Relaxed crystal structures

Ta2VO6 (Pbcn), relaxed in r2SCAN+U:
{"group": "Pbcn", "cell": {"a": 14.281, "b": 5.765, "c": 5.074}, "sites": [["V", "4c", 0, 0.1516, 0.25], ["Ta", "8d", 0.1614, 0.3259, 0.7531], ["O", "8d", 0.098, 0.3959, 0.4261], ["O", "8d", 0.0812, 0.1192, 0.9024], ["O", "8d", 0.2556, 0.126, 0.5794]]}

Ti5V2O13 (P-1), relaxed in r2SCAN+U:
{"group": "P-1", "cell": {"a": 5.528, "b": 7.113, "c": 11.315, "alpha": 83.51, "beta": 90.03, "gamma": 108.77}, "sites": [["Ti", "1a", 0, 0, 0], ["Ti", "1c", 0, 0.5, 0], ["Ti", "2i", 0.3912, 0.2378, 0.1511], ["Ti", "2i", 0.3901, 0.7406, 0.1502], ["Ti", "2i", 0.7804, 0.4905, 0.3016], ["Ti", "2i", 0.7902, 0.9954, 0.2947], ["V", "2i", 0.206, 0.7081, 0.4494], ["V", "2i", 0.1995, 0.2112, 0.4497], ["O", "2i", 0.6433, 0.3318, 0.0107], ["O", "2i", 0.1165, 0.2675, 0.0478], ["O", "2i", 0.2798, 0.9725, 0.0985], ["O", "2i", 0.7551, 0.9068, 0.1395], ["O", "2i", 0.0342, 0.5718, 0.1649], ["O", "2i", 0.5051, 0.5051, 0.2018], ["O", "2i", 0.6763, 0.2135, 0.2458], ["O", "2i", 0.1482, 0.1349, 0.2843], ["O", "2i", 0.4284, 0.8116, 0.3119], ["O", "2i", 0.8702, 0.739, 0.37], ["O", "2i", 0.0494, 0.431, 0.4059], ["O", "2i", 0.5509, 0.3488, 0.4363], ["O", "2i", 0.8019, 0.053, 0.4679]]}

Ta3V5O15 (P-1), relaxed in r2SCAN+U:
{"group": "P-1", "cell": {"a": 5.624, "b": 7.241, "c": 13.649, "alpha": 79.19, "beta": 82.71, "gamma": 108.62}, "sites": [["Ta", "2i", 0.2015, 0.1187, 0.0565], ["Ta", "2i", 0.8473, 0.5358, 0.3206], ["Ta", "2i", 0.8648, 0.0399, 0.3175], ["V", "2i", 0.1565, 0.5969, 0.0647], ["V", "2i", 0.5185, 0.3187, 0.1881], ["V", "2i", 0.5017, 0.815, 0.1988], ["V", "2i", 0.2236, 0.7184, 0.457], ["V", "2i", 0.2177, 0.222, 0.4552], ["O", "2i", 0.5257, 0.7733, 0.0574], ["O", "2i", 0.0673, 0.8486, 0.0225], ["O", "2i", 0.8, 0.4321, 0.0767], ["O", "2i", 0.2582, 0.3586, 0.1059], ["O", "2i", 0.4095, 0.0485, 0.1512], ["O", "2i", 0.885, 0.9836, 0.1874], ["O", "2i", 0.1352, 0.6408, 0.2127], ["O", "2i", 0.6003, 0.5731, 0.2448], ["O", "2i", 0.7689, 0.2695, 0.2815], ["O", "2i", 0.2207, 0.1763, 0.3147], ["O", "2i", 0.4973, 0.8525, 0.3437], ["O", "2i", 0.9152, 0.7654, 0.3876], ["O", "2i", 0.0804, 0.4502, 0.4198], ["O", "2i", 0.5714, 0.357, 0.4457], ["O", "2i", 0.8181, 0.0601, 0.4722]]}

Ti5V2O13 (P-1), relaxed in r2SCANh:
{"group": "P-1", "cell": {"a": 5.498, "b": 7.057, "c": 11.324, "alpha": 83.44, "beta": 90.68, "gamma": 108.37}, "sites": [["Ti", "1a", 0, 0, 0], ["Ti", "1c", 0, 0.5, 0], ["Ti", "2i", 0.3793, 0.2289, 0.1604], ["Ti", "2i", 0.4122, 0.7477, 0.1402], ["Ti", "2i", 0.7932, 0.4869, 0.2899], ["Ti", "2i", 0.2212, 0.7127, 0.4454], ["V", "2i", 0.1976, 0.2115, 0.4519], ["V", "2i", 0.7913, 0.9861, 0.3008], ["O", "2i", 0.643, 0.3327, 0.0102], ["O", "2i", 0.1139, 0.2668, 0.0505], ["O", "2i", 0.2796, 0.9712, 0.1006], ["O", "2i", 0.7537, 0.9035, 0.135], ["O", "2i", 0.033, 0.5721, 0.1638], ["O", "2i", 0.5052, 0.5048, 0.204], ["O", "2i", 0.6772, 0.2147, 0.2483], ["O", "2i", 0.1545, 0.136, 0.288], ["O", "2i", 0.4235, 0.8098, 0.3146], ["O", "2i", 0.8759, 0.7322, 0.3711], ["O", "2i", 0.0598, 0.436, 0.4059], ["O", "2i", 0.5603, 0.3464, 0.4433], ["O", "2i", 0.8062, 0.0581, 0.4749]]}
